Relaxed surfaces of SiMo4B4 (P-4m2)

Miller indices refer to the conventional cell with roughly a = 3.1 Å, c = 9.4 Å. A slab's termination, or an adsorbate's site, needn't be the most stable one. Unless it was free, the lattice is the bulk crystal's, which may come from another functional.

A (001) slab (8 B, 8 Mo and 2 Si atoms), relaxed in r2SCAN:
18
Lattice="4.4087 0 0 0 4.4087 0 0 0 24.2783" pbc="T T F"
Si 0 0 7.453
Mo 2.204 0 8.821
Mo 0 2.204 8.821
B 2.204 2.204 9.474
B 0 0 9.581
B 3.297 1.112 10.517
B 1.112 3.297 10.517
Mo 1.113 1.113 11.269
Mo 3.296 3.296 11.269
Mo 3.317 1.091 13.01
Mo 1.091 3.317 13.01
B 1.092 1.092 13.762
B 3.316 3.316 13.762
B 2.204 2.204 14.698
B 0 0 14.804
Mo 2.204 0 15.457
Mo 0 2.204 15.457
Si 2.204 2.204 16.825

A (001) slab with O added as an adsorbate (16 B, 16 Mo, 1 O and 4 Si atoms), relaxed in r2SCAN with the first 22 atoms held:
37
Lattice="4.4087 4.4087 0 -4.4087 4.4087 0 0 0 24.2783" pbc="T T F"
Si 0 0 6.203
Si 0 4.409 6.203
Mo 0 2.204 7.571
Mo -2.204 4.409 7.571
Mo 2.204 4.409 7.571
Mo 0 6.613 7.571
B -2.204 2.204 8.224
B 2.204 2.204 8.224
B 0 0 8.331
B 0 4.409 8.331
B -1.112 1.112 9.267
B -3.297 3.297 9.267
B 1.112 3.297 9.267
B -1.112 5.521 9.267
Mo 1.113 1.113 10.019
Mo -1.113 3.296 10.019
Mo 3.296 3.296 10.019
Mo 1.113 5.522 10.019
Mo -1.091 1.091 11.76
Mo -3.317 3.317 11.76
Mo 1.091 3.317 11.76
Mo -1.091 5.5 11.76
B 1.088 1.111 12.52
B -1.082 3.309 12.528
B 3.298 3.32 12.52
B 1.099 5.491 12.528
B -2.218 2.218 13.455
B 2.173 2.236 13.469
B -4.382 4.382 13.512
B 0.021 4.387 13.556
Mo -0.042 2.136 14.246
Mo -2.201 4.407 14.208
Mo 2.273 4.451 14.246
Mo 0.002 6.61 14.208
Si -2.173 6.581 15.584
Si -2.386 2.386 15.689
O -1.228 1.228 15.925

A (001) slab with O added as an adsorbate (16 B, 16 Mo, 1 O and 4 Si atoms), relaxed in r2SCAN with the first 22 atoms held:
37
Lattice="4.4087 4.4087 0 -4.4087 4.4087 0 0 0 24.2783" pbc="T T F"
Si 0 0 6.203
Si 0 4.409 6.203
Mo 0 2.204 7.571
Mo -2.204 4.409 7.571
Mo 2.204 4.409 7.571
Mo 0 6.613 7.571
B -2.204 2.204 8.224
B 2.204 2.204 8.224
B 0 0 8.331
B 0 4.409 8.331
B -1.112 1.112 9.267
B -3.297 3.297 9.267
B 1.112 3.297 9.267
B -1.112 5.521 9.267
Mo 1.113 1.113 10.019
Mo -1.113 3.296 10.019
Mo 3.296 3.296 10.019
Mo 1.113 5.522 10.019
Mo -1.091 1.091 11.76
Mo -3.317 3.317 11.76
Mo 1.091 3.317 11.76
Mo -1.091 5.5 11.76
B 1.095 1.095 12.498
B -1.094 3.315 12.492
B 3.305 3.305 12.498
B 1.097 5.505 12.524
B 2.212 2.212 13.447
B -2.179 2.229 13.459
B -0.024 4.384 13.55
B 4.377 4.377 13.508
Mo 0.014 2.147 14.221
Mo -2.262 4.422 14.221
Mo 2.198 4.4 14.2
Mo -0.009 6.606 14.2
Si 2.174 6.582 15.58
Si 2.366 2.366 15.671
O 1.202 1.202 15.869
